Relaxed crystal structures

CaPtZn (F-43m), relaxed in r2SCAN:
{"group": "F-43m", "cell": {"a": 6.445}, "sites": [["Ca", "4b", 0.5, 0.5, 0.5], ["Zn", "4a", 0, 0, 0], ["Pt", "4c", 0.25, 0.25, 0.25]]}

K2PtZn (P-3m1), relaxed in r2SCAN:
{"group": "P-3m1", "cell": {"a": 5.535, "c": 4.846}, "sites": [["Pt", "1a", 0, 0, 0], ["Zn", "1b", 0, 0, 0.5], ["K", "2d", "1/3", "2/3", 0.1935]]}

K2Pt4Zn3 (Ibam), relaxed in r2SCAN:
{"group": "Ibam", "cell": {"a": 6.01, "b": 14.375, "c": 9.256}, "sites": [["K", "8j", 0.1785, 0.0857, 0], ["Zn", "4b", 0.5, 0, 0.25], ["Zn", "8g", 0, 0.2147, 0.25], ["Pt", "16k", 0.1624, 0.3576, 0.1374]]}

IrZnAl2 (P42/mnm), relaxed in r2SCAN:
{"group": "P4_2/mnm", "cell": {"a": 6.597, "c": 6.342}, "sites": [["Ir", "4f", 0.3444, 0.3444, 0], ["Zn", "4c", 0, 0.5, 0], ["Al", "8j", 0.1578, 0.1578, 0.2676]]}

TiIrZnAl (F-43m), relaxed in r2SCANh:
{"group": "F-43m", "cell": {"a": 6.105}, "sites": [["Ti", "4a", 0, 0, 0], ["Al", "4b", 0.5, 0.5, 0.5], ["Ir", "4c", 0.25, 0.25, 0.25], ["Zn", "4d", 0.75, 0.75, 0.75]]}

ZrIrZnAl (F-43m), relaxed in r2SCANh:
{"group": "F-43m", "cell": {"a": 6.326}, "sites": [["Zr", "4a", 0, 0, 0], ["Al", "4b", 0.5, 0.5, 0.5], ["Ir", "4c", 0.25, 0.25, 0.25], ["Zn", "4d", 0.75, 0.75, 0.75]]}

TaOsZnAl (F-43m), relaxed in r2SCANh:
{"group": "F-43m", "cell": {"a": 6.188}, "sites": [["Ta", "4a", 0, 0, 0], ["Al", "4b", 0.5, 0.5, 0.5], ["Os", "4c", 0.25, 0.25, 0.25], ["Zn", "4d", 0.75, 0.75, 0.75]]}

TiIrZnAl (F-43m), relaxed in r2SCAN:
{"group": "F-43m", "cell": {"a": 6.118}, "sites": [["Ti", "4a", 0, 0, 0], ["Al", "4b", 0.5, 0.5, 0.5], ["Ir", "4c", 0.25, 0.25, 0.25], ["Zn", "4d", 0.75, 0.75, 0.75]]}

TiRhZnAl (F-43m), relaxed in r2SCANh:
{"group": "F-43m", "cell": {"a": 6.095}, "sites": [["Ti", "4a", 0, 0, 0], ["Al", "4b", 0.5, 0.5, 0.5], ["Rh", "4c", 0.25, 0.25, 0.25], ["Zn", "4d", 0.75, 0.75, 0.75]]}

TiOsZnSn (F-43m), relaxed in r2SCAN:
{"group": "F-43m", "cell": {"a": 6.338}, "sites": [["Ti", "4a", 0, 0, 0], ["Sn", "4b", 0.5, 0.5, 0.5], ["Os", "4c", 0.25, 0.25, 0.25], ["Zn", "4d", 0.75, 0.75, 0.75]]}
